Relaxed crystal structures

PuAu2Si2 (I4/mmm), relaxed in r2SCAN:
{"group": "I4/mmm", "cell": {"a": 4.273, "c": 10.244}, "sites": [["Pu", "2a", 0, 0, 0], ["Au", "4d", 0, 0.5, 0.25], ["Si", "4e", 0, 0, 0.3872]]}

PaCu2Ge2 (C2/m), relaxed in r2SCAN:
{"group": "C2/m", "cell": {"a": 10.783, "b": 4.08, "c": 4.138, "beta": 111.62}, "sites": [["Pa", "2a", 0, 0, 0], ["Cu", "4i", 0.2479, 0, 0.797], ["Ge", "4i", 0.3772, 0, 0.4192]]}

ThAu2Ge2 (C2/m), relaxed in r2SCAN:
{"group": "C2/m", "cell": {"a": 11.346, "b": 4.49, "c": 4.559, "beta": 116.55}, "sites": [["Th", "2a", 0, 0, 0], ["Au", "4i", 0.2228, 0, 0.7841], ["Ge", "4i", 0.382, 0, 0.4703]]}

NpAu2Ge2 (C2/m), relaxed in r2SCAN:
{"group": "C2/m", "cell": {"a": 11.163, "b": 4.447, "c": 4.58, "beta": 115.63}, "sites": [["Np", "2a", 0, 0, 0], ["Au", "4i", 0.2334, 0, 0.7902], ["Ge", "4i", 0.3818, 0, 0.4603]]}

PaAu2Ge2 (C2/m), relaxed in r2SCAN:
{"group": "C2/m", "cell": {"a": 11.216, "b": 4.443, "c": 4.581, "beta": 117.69}, "sites": [["Pa", "2a", 0, 0, 0], ["Au", "4i", 0.2232, 0, 0.7844], ["Ge", "4i", 0.3837, 0, 0.482]]}

ThCu2Sn2 (P21/m), relaxed in r2SCAN:
{"group": "P2_1/m", "cell": {"a": 4.492, "b": 4.389, "c": 10.534, "beta": 91.22}, "sites": [["Th", "2e", 0.2223, 0.25, 0.2415], ["Cu", "2e", 0.8167, 0.25, -0.0005], ["Sn", "2e", 0.7458, 0.25, 0.5013], ["Cu", "2e", 0.2482, 0.25, 0.6372], ["Sn", "2e", 0.305, 0.25, 0.875]]}

CmAu2Ge2 (P21/m), relaxed in r2SCAN:
{"group": "P2_1/m", "cell": {"a": 4.305, "b": 4.328, "c": 10.958, "beta": 92.16}, "sites": [["Cm", "2e", 0.2839, 0.25, 0.2387], ["Au", "2e", 0.7584, 0.25, 0.0015], ["Ge", "2e", 0.691, 0.25, 0.492], ["Au", "2e", 0.1577, 0.25, 0.6404], ["Ge", "2e", 0.2462, 0.25, 0.8646]]}
